Relaxed structures from a DFT study of CH3C(CH)OH adsorbed on Si-terminated MnP-type RhSi(011) (axes b < a < c)

They can include metastable forms and reference structures, such as a clean host or a free molecule. Learned potentials proposed many of the starting structures, and made any amorphous part.

A slab (C3H5ORh48Si48), relaxed in rev-vdW-DF2 with the first 48 atoms held:
105
Lattice="13.2151 0 0 -5.5688 11.9845 0 0 0 25" pbc="T T F"
Si 12.645 1.027 6
Si 5.431 1.414 6
Si 7.949 4.023 6
Si 0.735 4.41 6
Si 3.253 7.019 6
Si 9.255 7.406 6
Si -1.443 10.016 6
Si 4.559 10.403 6
Rh 10.353 0.718 6.726
Rh 1.421 2.201 6.726
Rh 5.657 3.714 6.726
Rh 9.94 5.197 6.726
Rh 0.961 6.71 6.726
Rh 5.244 8.194 6.726
Rh -3.735 9.707 6.726
Rh 0.548 11.19 6.726
Rh 3.475 0.243 6.992
Rh 7.711 1.756 6.992
Rh -1.221 3.239 6.992
Rh 3.015 4.752 6.992
Rh 7.298 6.235 6.992
Rh -1.681 7.748 6.992
Rh 2.602 9.231 6.992
Rh 6.838 10.744 6.992
Si 3.701 2.543 7.718
Si 9.702 2.93 7.718
Si -0.995 5.539 7.718
Si 5.006 5.926 7.718
Si 7.524 8.535 7.718
Si 0.31 8.922 7.718
Si 2.828 11.531 7.718
Si -4.386 11.918 7.718
Si 0.161 2.173 8.795
Si 6.162 2.559 8.795
Si 8.68 5.169 8.795
Si 1.466 5.556 8.795
Si 3.984 8.165 8.795
Si -3.23 8.552 8.795
Si -0.712 11.161 8.795
Si 5.289 11.548 8.795
Rh 6.848 0.35 9.521
Rh 11.084 1.863 9.521
Rh 2.152 3.346 9.521
Rh 6.388 4.859 9.521
Rh -2.544 6.343 9.521
Rh 1.692 7.856 9.521
Rh 5.975 9.339 9.521
Rh -3.004 10.852 9.521
Rh 4.225 1.393 9.713
Rh 8.44 2.92 9.731
Rh -0.472 4.391 9.732
Rh 3.745 5.915 9.732
Rh 8.048 7.387 9.728
Rh -0.954 8.918 9.727
Rh 3.35 10.383 9.731
Rh 7.564 11.909 9.72
Si 9.122 0.707 10.481
Si 1.932 1.077 10.467
Si 4.426 3.699 10.484
Si 10.448 4.077 10.481
Si -0.269 6.705 10.474
Si 5.751 7.078 10.485
Si 8.265 9.709 10.479
Si 1.051 10.072 10.477
Si 5.608 0.469 11.657
Si 11.699 0.785 11.659
Si 0.922 3.449 11.674
Si 7.004 3.789 11.666
Si 9.43 6.443 11.661
Si 2.317 6.782 11.666
Si 4.744 9.454 11.669
Si -2.446 9.815 11.72
Rh 3.314 0.178 12.212
Rh -1.689 7.576 12.241
Rh 6.843 10.56 12.225
Rh 7.709 1.579 12.26
Rh -1.383 3.162 12.256
Rh 3.007 4.565 12.262
Rh 7.126 6.153 12.26
Rh 2.436 9.159 12.251
Rh 8.829 8.602 12.447
Rh 0.703 1.143 12.454
Rh 5.012 2.642 12.505
Rh 9.235 4.16 12.502
Rh 0.316 5.636 12.49
Rh 4.539 7.166 12.504
Rh -0.172 10.157 12.489
Rh 4.139 11.628 12.503
Si 9.937 1.948 13.044
Si 5.232 4.945 13.045
Si -1.982 5.344 13.035
Si 0.535 7.947 13.024
Si 1.827 11.33 13.036
Si 2.702 2.306 13.058
Si 6.546 8.348 13.055
Si -4.162 10.944 13.299
H 6.764 10.732 14.7
C -4.002 10.709 15.12
H -2.991 10.686 15.539
O 6.874 10.589 15.678
C 8.188 10.552 16.005
C 8.366 10.312 17.469
H -3.788 10.289 17.741
H 7.9 9.354 17.75
H 7.858 11.098 18.047

A slab (C3H5ORh48Si48), relaxed in rev-vdW-DF2 with the first 48 atoms held:
105
Lattice="13.2151 0 0 -5.5688 11.9845 0 0 0 25" pbc="T T F"
Si 12.645 1.027 6
Si 5.431 1.414 6
Si 7.949 4.023 6
Si 0.735 4.41 6
Si 3.253 7.019 6
Si 9.255 7.406 6
Si -1.443 10.016 6
Si 4.559 10.403 6
Rh 10.353 0.718 6.726
Rh 1.421 2.201 6.726
Rh 5.657 3.714 6.726
Rh 9.94 5.197 6.726
Rh 0.961 6.71 6.726
Rh 5.244 8.194 6.726
Rh -3.735 9.707 6.726
Rh 0.548 11.19 6.726
Rh 3.475 0.243 6.992
Rh 7.711 1.756 6.992
Rh -1.221 3.239 6.992
Rh 3.015 4.752 6.992
Rh 7.298 6.235 6.992
Rh -1.681 7.748 6.992
Rh 2.602 9.231 6.992
Rh 6.838 10.744 6.992
Si 3.701 2.543 7.718
Si 9.702 2.93 7.718
Si -0.995 5.539 7.718
Si 5.006 5.926 7.718
Si 7.524 8.535 7.718
Si 0.31 8.922 7.718
Si 2.828 11.531 7.718
Si -4.386 11.918 7.718
Si 0.161 2.173 8.795
Si 6.162 2.559 8.795
Si 8.68 5.169 8.795
Si 1.466 5.556 8.795
Si 3.984 8.165 8.795
Si -3.23 8.552 8.795
Si -0.712 11.161 8.795
Si 5.289 11.548 8.795
Rh 6.848 0.35 9.521
Rh 11.084 1.863 9.521
Rh 2.152 3.346 9.521
Rh 6.388 4.859 9.521
Rh -2.544 6.343 9.521
Rh 1.692 7.856 9.521
Rh 5.975 9.339 9.521
Rh -3.004 10.852 9.521
Rh 4.226 1.39 9.719
Rh 8.44 2.921 9.732
Rh -0.467 4.391 9.727
Rh 3.743 5.915 9.712
Rh 8.045 7.387 9.732
Rh -0.951 8.912 9.731
Rh 3.352 10.383 9.731
Rh 7.567 11.908 9.729
Si 9.122 0.707 10.48
Si 1.936 1.098 10.482
Si 4.426 3.7 10.465
Si 10.453 4.081 10.474
Si -0.264 6.696 10.478
Si 5.748 7.072 10.482
Si 8.254 9.696 10.49
Si 1.058 10.069 10.479
Si 5.604 0.459 11.66
Si 11.698 0.782 11.661
Si 0.968 3.418 11.713
Si 6.995 3.786 11.674
Si 9.432 6.46 11.667
Si 2.318 6.786 11.654
Si 4.746 9.45 11.667
Si -2.385 9.79 11.669
Rh 3.298 0.176 12.226
Rh -1.377 3.163 12.242
Rh 3.01 4.582 12.206
Rh 7.707 1.577 12.254
Rh 7.13 6.151 12.26
Rh -1.677 7.569 12.252
Rh 2.443 9.156 12.261
Rh 6.839 10.556 12.266
Rh 0.694 1.15 12.448
Rh 4.99 2.622 12.463
Rh 9.235 4.162 12.489
Rh 0.327 5.626 12.496
Rh 4.541 7.159 12.502
Rh 8.848 8.638 12.51
Rh -0.156 10.153 12.496
Rh 4.141 11.629 12.502
Si 9.94 1.954 13.035
Si 5.208 4.923 13.046
Si -1.977 5.335 13.026
Si 0.548 7.934 13.04
Si 6.539 8.328 13.046
Si 1.836 11.332 13.038
Si -4.14 10.96 13.069
Si 2.706 2.348 13.317
H 2.436 4.818 14.501
C 2.418 2.417 15.133
O 2.291 4.793 15.489
H 2.35 1.45 15.641
C 2.265 3.518 15.926
C 2.034 3.463 17.402
H 1.076 3.944 17.651
H 2.025 2.43 17.766
H 2.822 4.026 17.926

A slab (C3H5ORh48Si48), relaxed in rev-vdW-DF2 with the first 48 atoms held:
105
Lattice="13.2151 0 0 -5.5688 11.9845 0 0 0 25" pbc="T T F"
Si 12.645 1.027 6
Si 5.431 1.414 6
Si 7.949 4.023 6
Si 0.735 4.41 6
Si 3.253 7.019 6
Si 9.255 7.406 6
Si -1.443 10.016 6
Si 4.559 10.403 6
Rh 10.353 0.718 6.726
Rh 1.421 2.201 6.726
Rh 5.657 3.714 6.726
Rh 9.94 5.197 6.726
Rh 0.961 6.71 6.726
Rh 5.244 8.194 6.726
Rh -3.735 9.707 6.726
Rh 0.548 11.19 6.726
Rh 3.475 0.243 6.992
Rh 7.711 1.756 6.992
Rh -1.221 3.239 6.992
Rh 3.015 4.752 6.992
Rh 7.298 6.235 6.992
Rh -1.681 7.748 6.992
Rh 2.602 9.231 6.992
Rh 6.838 10.744 6.992
Si 3.701 2.543 7.718
Si 9.702 2.93 7.718
Si -0.995 5.539 7.718
Si 5.006 5.926 7.718
Si 7.524 8.535 7.718
Si 0.31 8.922 7.718
Si 2.828 11.531 7.718
Si -4.386 11.918 7.718
Si 0.161 2.173 8.795
Si 6.162 2.559 8.795
Si 8.68 5.169 8.795
Si 1.466 5.556 8.795
Si 3.984 8.165 8.795
Si -3.23 8.552 8.795
Si -0.712 11.161 8.795
Si 5.289 11.548 8.795
Rh 6.848 0.35 9.521
Rh 11.084 1.863 9.521
Rh 2.152 3.346 9.521
Rh 6.388 4.859 9.521
Rh -2.544 6.343 9.521
Rh 1.692 7.856 9.521
Rh 5.975 9.339 9.521
Rh -3.004 10.852 9.521
Rh 4.224 1.394 9.731
Rh 8.44 2.921 9.728
Rh -0.47 4.388 9.72
Rh 3.744 5.917 9.732
Rh 8.053 7.387 9.727
Rh -0.953 8.912 9.713
Rh 3.349 10.383 9.732
Rh 7.568 11.908 9.731
Si 9.128 0.708 10.485
Si 1.93 1.08 10.481
Si 4.427 3.703 10.481
Si 10.455 4.096 10.48
Si -0.274 6.7 10.467
Si 5.758 7.076 10.474
Si 8.255 9.692 10.477
Si 1.053 10.066 10.484
Si 5.617 0.459 11.666
Si 11.707 0.796 11.669
Si 0.914 3.45 11.659
Si 7.002 3.777 11.661
Si 9.495 6.412 11.72
Si 2.303 6.784 11.674
Si 4.737 9.453 11.666
Si -2.374 9.778 11.657
Rh -1.389 3.166 12.226
Rh 7.146 6.155 12.241
Rh -1.672 7.575 12.211
Rh 3.316 0.166 12.261
Rh 7.71 1.565 12.261
Rh 3.014 4.572 12.256
Rh 2.437 9.146 12.262
Rh 6.843 10.563 12.251
Rh 9.213 4.142 12.448
Rh 0.718 1.163 12.503
Rh 5.014 2.638 12.502
Rh 0.303 5.613 12.454
Rh 4.542 7.156 12.49
Rh 8.847 8.618 12.489
Rh -0.153 10.153 12.505
Rh 4.15 11.63 12.504
Si 2.712 2.342 13.044
Si 5.246 4.949 13.036
Si 6.545 8.328 13.024
Si -4.146 10.926 13.036
Si 1.843 11.323 13.045
Si 9.944 1.964 13.055
Si 0.516 7.916 13.058
Si -1.973 5.333 13.3
H -1.201 3.171 14.705
C -2.253 5.383 15.12
H -2.701 6.29 15.537
O -1.374 3.213 15.683
C -1.962 4.389 16.008
C 10.962 4.454 17.472
H 10.495 5.407 17.742
H 10.291 3.628 17.756
H -1.325 4.327 18.05

A slab (C3H5ORh48Si48), relaxed in rev-vdW-DF2 with the first 48 atoms held:
105
Lattice="13.2151 0 0 -5.5688 11.9845 0 0 0 25" pbc="T T F"
Si 12.645 1.027 6
Si 5.431 1.414 6
Si 7.949 4.023 6
Si 0.735 4.41 6
Si 3.253 7.019 6
Si 9.255 7.406 6
Si -1.443 10.016 6
Si 4.559 10.403 6
Rh 10.353 0.718 6.726
Rh 1.421 2.201 6.726
Rh 5.657 3.714 6.726
Rh 9.94 5.197 6.726
Rh 0.961 6.71 6.726
Rh 5.244 8.194 6.726
Rh -3.735 9.707 6.726
Rh 0.548 11.19 6.726
Rh 3.475 0.243 6.992
Rh 7.711 1.756 6.992
Rh -1.221 3.239 6.992
Rh 3.015 4.752 6.992
Rh 7.298 6.235 6.992
Rh -1.681 7.748 6.992
Rh 2.602 9.231 6.992
Rh 6.838 10.744 6.992
Si 3.701 2.543 7.718
Si 9.702 2.93 7.718
Si -0.995 5.539 7.718
Si 5.006 5.926 7.718
Si 7.524 8.535 7.718
Si 0.31 8.922 7.718
Si 2.828 11.531 7.718
Si -4.386 11.918 7.718
Si 0.161 2.173 8.795
Si 6.162 2.559 8.795
Si 8.68 5.169 8.795
Si 1.466 5.556 8.795
Si 3.984 8.165 8.795
Si -3.23 8.552 8.795
Si -0.712 11.161 8.795
Si 5.289 11.548 8.795
Rh 6.848 0.35 9.521
Rh 11.084 1.863 9.521
Rh 2.152 3.346 9.521
Rh 6.388 4.859 9.521
Rh -2.544 6.343 9.521
Rh 1.692 7.856 9.521
Rh 5.975 9.339 9.521
Rh -3.004 10.852 9.521
Rh 4.224 1.397 9.729
Rh 8.438 2.925 9.73
Rh -0.47 4.391 9.731
Rh 3.74 5.917 9.721
Rh 8.049 7.387 9.712
Rh -0.952 8.912 9.731
Rh 3.352 10.383 9.731
Rh 7.569 11.907 9.732
Si 9.123 0.713 10.475
Si 1.928 1.086 10.488
Si 4.43 3.722 10.476
Si 10.448 4.08 10.475
Si -0.269 6.701 10.481
Si 5.754 7.072 10.467
Si 8.25 9.692 10.487
Si 1.057 10.069 10.479
Si 5.611 0.453 11.659
Si 11.712 0.792 11.667
Si 0.932 3.464 11.671
Si 6.956 3.823 11.708
Si 9.44 6.468 11.656
Si 2.315 6.772 11.663
Si 4.748 9.439 11.676
Si -2.385 9.786 11.668
Rh 3.033 4.561 12.243
Rh 7.149 6.175 12.198
Rh 3.309 0.17 12.263
Rh 7.7 1.587 12.252
Rh -1.381 3.167 12.252
Rh -1.679 7.575 12.265
Rh 2.443 9.152 12.252
Rh 6.831 10.56 12.263
Rh 0.719 1.178 12.51
Rh 5.013 2.619 12.451
Rh 9.226 4.165 12.483
Rh 0.32 5.637 12.499
Rh 4.534 7.126 12.458
Rh 8.837 8.639 12.511
Rh -0.153 10.155 12.502
Rh 4.14 11.63 12.491
Si 9.929 1.957 13.024
Si -1.992 5.34 13.034
Si 0.55 7.941 13.042
Si -4.157 10.942 13.045
Si 1.843 11.335 13.036
Si 2.726 2.358 13.071
Si 6.524 8.298 13.063
Si 5.248 4.931 13.326
H 6.069 2.544 14.55
C 5.621 4.921 15.131
O 6.12 2.601 15.543
H 5.581 5.904 15.613
C 5.946 3.879 15.947
C 6.175 4.005 17.42
H 7.203 3.698 17.669
H 6.01 5.032 17.761
H 5.497 3.328 17.962

A slab (C3H5ORh48Si48), relaxed in rev-vdW-DF2 with the first 48 atoms held:
105
Lattice="13.2151 0 0 -5.5688 11.9845 0 0 0 25" pbc="T T F"
Si 12.645 1.027 6
Si 5.431 1.414 6
Si 7.949 4.023 6
Si 0.735 4.41 6
Si 3.253 7.019 6
Si 9.255 7.406 6
Si -1.443 10.016 6
Si 4.559 10.403 6
Rh 10.353 0.718 6.726
Rh 1.421 2.201 6.726
Rh 5.657 3.714 6.726
Rh 9.94 5.197 6.726
Rh 0.961 6.71 6.726
Rh 5.244 8.194 6.726
Rh -3.735 9.707 6.726
Rh 0.548 11.19 6.726
Rh 3.475 0.243 6.992
Rh 7.711 1.756 6.992
Rh -1.221 3.239 6.992
Rh 3.015 4.752 6.992
Rh 7.298 6.235 6.992
Rh -1.681 7.748 6.992
Rh 2.602 9.231 6.992
Rh 6.838 10.744 6.992
Si 3.701 2.543 7.718
Si 9.702 2.93 7.718
Si -0.995 5.539 7.718
Si 5.006 5.926 7.718
Si 7.524 8.535 7.718
Si 0.31 8.922 7.718
Si 2.828 11.531 7.718
Si -4.386 11.918 7.718
Si 0.161 2.173 8.795
Si 6.162 2.559 8.795
Si 8.68 5.169 8.795
Si 1.466 5.556 8.795
Si 3.984 8.165 8.795
Si -3.23 8.552 8.795
Si -0.712 11.161 8.795
Si 5.289 11.548 8.795
Rh 6.848 0.35 9.521
Rh 11.084 1.863 9.521
Rh 2.152 3.346 9.521
Rh 6.388 4.859 9.521
Rh -2.544 6.343 9.521
Rh 1.692 7.856 9.521
Rh 5.975 9.339 9.521
Rh -3.004 10.852 9.521
Rh 4.225 1.395 9.732
Rh 8.441 2.918 9.732
Rh -0.472 4.39 9.729
Rh 3.742 5.921 9.727
Rh 8.046 7.387 9.731
Rh -0.956 8.912 9.719
Rh 3.35 10.381 9.713
Rh 7.567 11.909 9.731
Si 9.123 0.703 10.482
Si 1.93 1.08 10.48
Si 4.428 3.709 10.474
Si 10.447 4.081 10.49
Si -0.257 6.713 10.481
Si 5.747 7.076 10.478
Si 8.249 9.697 10.479
Si 1.054 10.066 10.466
Si 5.618 0.448 11.674
Si 11.702 0.795 11.667
Si 0.912 3.446 11.66
Si 7.017 3.785 11.667
Si 9.447 6.456 11.669
Si 2.255 6.811 11.712
Si 4.74 9.455 11.655
Si -2.381 9.77 11.66
Rh 3.012 4.577 12.242
Rh -1.666 7.559 12.226
Rh 2.45 9.155 12.208
Rh 3.315 0.163 12.254
Rh 7.706 1.567 12.26
Rh -1.392 3.159 12.266
Rh 7.134 6.162 12.251
Rh 6.837 10.568 12.261
Rh 0.314 5.607 12.446
Rh 0.718 1.164 12.502
Rh 5.015 2.637 12.489
Rh 9.237 4.173 12.509
Rh 4.528 7.16 12.496
Rh 8.836 8.63 12.496
Rh -0.162 10.123 12.464
Rh 4.142 11.628 12.502
Si 9.929 1.948 13.046
Si 2.716 2.346 13.035
Si 5.234 4.949 13.026
Si 6.528 8.334 13.039
Si -4.148 10.934 13.038
Si 1.833 11.291 13.048
Si -1.968 5.357 13.069
Si 0.552 7.936 13.316
H 2.915 8.701 14.502
C 0.746 7.667 15.126
O 2.967 8.522 15.483
H -0.101 7.189 15.63
C 1.823 7.953 15.915
C 1.891 7.659 17.38
H 2.723 6.967 17.584
H 0.957 7.216 17.741
H 2.097 8.583 17.94
